Relaxed surfaces of Sm5Tl2 (Ibam)

Miller indices refer to the conventional cell with roughly a = 15.6 Å, b = 8.0 Å, c = 6.8 Å. A slab's termination, or an adsorbate's site, needn't be the most stable one. Unless it was free, the lattice is the bulk crystal's, which may come from another functional.

A (110) slab (20 Sm and 8 Tl atoms, net moment 5.2 μB), relaxed in r2SCAN with the first 12 atoms held:
28
Lattice="6.7236 0 0 3.3618 8.622 0 0 0 29.0909" pbc="T T F"
Tl 6.724 7.044 11.962
Sm 1.681 1.209 12.546
Sm 5.043 1.209 12.546
Sm 3.362 6.713 12.717
Tl 3.362 3.716 13.853
Sm 6.724 4.534 13.955
Sm 6.724 8.087 15.136
Tl 6.724 0.284 15.238
Sm 3.362 5.908 16.374
Sm 1.681 2.79 16.545
Sm 5.043 2.79 16.545
Tl 6.724 5.577 17.129
Sm 6.724 3.964 7.725
Tl 3.362 4.641 8.008
Sm 3.362 1.636 9.05
Sm 4.978 7.219 9.236
Sm 8.469 7.219 9.236
Tl 6.724 1.413 9.61
Sm 1.657 4.148 10.774
Sm 5.067 4.148 10.774
Sm 5.067 8.474 18.317
Sm 8.38 8.474 18.317
Tl 3.362 2.586 19.481
Sm 4.978 5.402 19.855
Sm 8.469 5.402 19.855
Sm 6.724 2.364 20.041
Tl 3.362 7.98 21.083
Sm 3.362 0.035 21.366

A (310) slab (30 Sm and 12 Tl atoms, net moment 16.2 μB), relaxed in r2SCAN with the first 14 atoms held:
42
Lattice="6.7236 0 0 3.3618 14.8133 0 0 0 27.638" pbc="T T F"
Sm 3.362 1.96 12.041
Tl 6.724 1.2 12.361
Sm 5.043 13.189 12.482
Sm 8.405 13.189 12.482
Sm 6.724 4.36 13.448
Tl 3.362 10.484 13.37
Sm 5.043 7.467 13.819
Sm 8.405 7.467 13.819
Sm 6.724 10.575 14.19
Tl 3.362 4.45 14.268
Sm 1.681 1.745 15.156
Sm 5.043 1.745 15.156
Tl 6.724 13.734 15.277
Sm 3.362 12.974 15.597
Sm 6.724 9.146 7.958
Sm 1.679 5.815 8.113
Sm 5.045 5.815 8.113
Tl 3.362 8.497 8.369
Tl 3.362 3.11 9.029
Sm 3.362 11.776 9.153
Sm 1.682 0.146 9.518
Sm 5.042 0.146 9.518
Tl 6.724 12.007 9.649
Sm 6.724 3.315 10.007
Tl 6.724 6.46 10.866
Sm 5.111 9.357 10.942
Sm 8.336 9.357 10.942
Sm 3.362 5.656 11.211
Sm 3.362 9.278 16.427
Sm 1.613 5.577 16.696
Sm 5.111 5.577 16.696
Tl 6.724 8.474 16.772
Sm 6.724 11.619 17.631
Tl 6.724 2.927 17.989
Sm 5.042 14.788 18.12
Sm 8.406 14.788 18.12
Sm 3.362 3.158 18.485
Tl 3.362 11.824 18.609
Tl 3.362 6.437 19.269
Sm 5.045 9.119 19.525
Sm 8.403 9.119 19.525
Sm 6.724 5.789 19.68

A (210) slab (40 Sm and 16 Tl atoms, net moment 16.3 μB), relaxed in r2SCAN with the first 26 atoms held:
56
Lattice="6.7236 0 0 0 22.6935 0 0 0 25.8093" pbc="T T F"
Sm 1.681 14.022 11.272
Sm 5.043 14.022 11.272
Tl 3.362 22.176 11.306
Tl 3.362 5.103 11.366
Sm 1.681 8.15 11.498
Sm 5.043 8.15 11.498
Sm 0 17.625 11.519
Sm 0 21.369 11.476
Tl 3.362 11.197 11.63
Sm 1.681 2.278 11.723
Sm 5.043 2.278 11.723
Tl 3.362 16.818 11.69
Sm 0 11.131 12.452
Sm 3.362 19.713 13.357
Sm 1.681 5.872 14.086
Sm 5.043 5.872 14.086
Tl 0 14.026 14.12
Tl 0 19.646 14.179
Sm 1.681 0 14.312
Sm 5.043 0 14.312
Sm 3.362 9.475 14.333
Sm 3.362 13.219 14.29
Tl 0 3.047 14.444
Tl 0 8.668 14.504
Sm 1.681 16.822 14.537
Sm 5.043 16.822 14.537
Sm 3.362 13.383 7.957
Tl 0 13.384 8.425
Sm 1.691 22.21 8.506
Sm 5.032 22.21 8.506
Sm 3.362 6.915 8.64
Sm 3.362 3.019 8.733
Tl 0 7.751 8.689
Sm 1.687 16.333 8.73
Sm 5.037 16.333 8.73
Tl 0 19.354 8.793
Tl 0 2.155 8.993
Sm 1.622 10.552 8.954
Sm 5.101 10.552 8.954
Sm 3.362 19.328 9.742
Sm 0 5.12 10.432
Sm 3.362 3.03 15.377
Sm 0 11.516 16.067
Tl 3.362 5.994 16.816
Sm 1.739 20.291 16.856
Sm 4.984 20.291 16.856
Tl 3.362 11.489 17.016
Tl 3.362 0.399 17.12
Sm 0 5.131 17.076
Sm 1.675 14.511 17.079
Sm 5.048 14.511 17.079
Sm 0 1.235 17.169
Sm 1.671 8.634 17.303
Sm 5.053 8.634 17.303
Tl 3.362 17.459 17.384
Sm 0 17.46 17.852
